Relaxed structures: Pa-3 SrN2O6(100) on I-42m Cu2WS4(001)

1 cell of SrN2O6(100) on 2 of Cu2WS4(001), with [010] along [110]; the film is strained by −0.7% and −0.7% in the plane and +1.8% along its normal. The learned potential PET-MAD placed the film on the substrate, for up to three pairs of terminations. DFT then relaxed up to 6 Å on each side of the interface, with the rest of the substrate held and the rest of the film rigid, and the same atoms of each slab alone.

The interface (Cu16N20O60S32Sr10W8), relaxed in r2SCAN+rVV10:
146
Lattice="5.3975 5.3975 0 -5.3975 5.3975 0 0 0 53.76" pbc="T T F"
S 1.407 1.408 7.055
S -1.409 3.987 7.055
S 3.988 3.987 7.055
S 1.407 6.806 7.055
W 2.698 2.698 8.342
W 2.698 8.096 8.342
Cu 0 2.694 8.357
Cu -2.701 5.398 8.354
Cu 2.697 5.398 8.354
Cu 0 8.092 8.357
S 1.409 3.984 9.64
S -1.416 6.807 9.64
S 3.982 6.808 9.64
S 1.409 9.381 9.64
S 1.288 1.288 12.173
S -1.288 4.109 12.173
S 4.109 4.109 12.173
S 1.288 6.685 12.173
W 0 0 13.461
Cu 0 2.699 13.461
Cu -2.699 5.397 13.461
W 0 5.397 13.461
Cu 2.699 5.397 13.461
Cu 0 8.096 13.461
S -1.288 1.288 14.75
S -4.109 4.109 14.75
S 1.288 4.109 14.75
S -1.288 6.685 14.75
S 1.411 1.411 17.225
S -1.411 3.987 17.225
S 3.987 3.987 17.225
S 1.411 6.808 17.225
W -2.699 2.699 18.513
Cu 0 2.699 18.513
W 2.699 2.699 18.513
Cu -2.699 5.397 18.513
Cu 2.699 5.397 18.513
Cu 0 8.096 18.513
S -1.411 1.411 19.802
S -3.987 3.987 19.802
S 1.411 3.987 19.802
S -1.411 6.808 19.802
S -1.274 4.078 22.318
S -4.081 6.669 22.319
S 1.293 6.661 22.27
S -1.266 9.5 22.27
Cu 0.021 2.675 23.613
Cu -2.678 5.373 23.613
W 0.023 5.378 23.587
Cu 2.72 5.391 23.552
Cu 0.004 8.072 23.552
W 0.017 10.769 23.588
S 1.338 4.1 24.86
S -1.257 6.668 24.885
S 4.124 6.651 24.886
S 1.296 9.454 24.861
O -0.698 3.517 27.26
O -3.509 6.088 27.257
O 2.273 2.812 27.565
O -2.816 3.126 27.579
N 1.717 1.75 27.883
N -1.753 3.686 27.891
O 0.944 1.742 28.901
O -1.741 4.47 28.901
Sr 0.92 4.447 29.106
Sr -4.444 4.483 29.118
O 3.62 4.977 29.108
O 0.409 7.184 29.114
N 3.64 5.584 30.209
N -0.178 7.165 30.227
O 2.564 5.942 30.736
O 4.722 5.817 30.782
O -0.399 6.08 30.801
O -0.541 8.237 30.766
O 2.021 3.14 31.239
O -0.148 3.179 31.198
O -3.185 5.54 31.223
O -3.135 3.377 31.268
N 0.919 2.816 31.739
N -2.797 4.478 31.754
O 0.882 2.119 32.779
O -2.07 4.515 32.77
Sr -1.782 7.168 32.955
Sr 3.618 7.168 32.953
O 3.957 4.489 33.105
O 1.02 6.809 33.135
N 0.894 6.131 34.187
N -0.75 9.853 34.161
O 5.077 5.523 34.656
O 1.902 5.631 34.738
O -0.25 5.942 34.67
O -0.499 8.754 34.718
O -0.816 2.942 35.08
O -2.954 3.25 35.145
O -3.198 6.058 35.103
O 2.368 2.829 35.156
N -1.817 3.447 35.635
N -3.451 7.159 35.658
O 1.256 1.79 36.715
O -1.672 4.12 36.688
Sr 0.921 4.474 36.865
Sr 0.917 9.87 36.866
O 3.519 4.83 37.046
O 0.581 7.153 37.02
N 3.642 5.508 38.099
N -0.111 7.181 38.076
O 4.786 5.699 38.585
O -0.535 6.114 38.579
O -0.362 8.283 38.63
O 2.634 6.009 38.65
O -0.066 3.314 38.991
O -3.063 5.577 39.015
O 2.086 2.998 39.065
O -3.224 3.416 39.063
N 0.939 2.811 39.542
N -2.803 4.48 39.577
O 0.817 2.136 40.597
O -2.106 4.45 40.634
Sr -1.782 7.168 40.779
Sr 3.618 7.168 40.777
O 3.957 4.489 40.929
O 1.02 6.809 40.959
N 0.956 6.124 42.006
N -0.739 9.887 41.965
O 4.988 5.572 42.493
O -0.155 5.807 42.476
O -0.372 8.806 42.472
O 2.006 5.753 42.571
O 2.229 2.851 42.962
O -0.704 3.032 43.021
O -2.861 3.123 43.005
O -3.045 6.089 42.971
N -3.393 7.159 43.523
N -1.779 3.368 43.567
O 1.43 1.728 44.637
Sr 0.865 9.807 44.633
O -1.759 3.965 44.672
Sr 0.95 4.511 44.663
O 3.628 4.459 44.915
O 0.819 7.164 44.891
N 3.64 5.208 45.954
N 0.205 7.154 46.018
O 4.709 5.725 46.303
O -0.27 6.084 46.42
O 2.575 5.389 46.556
O 0.105 8.216 46.639
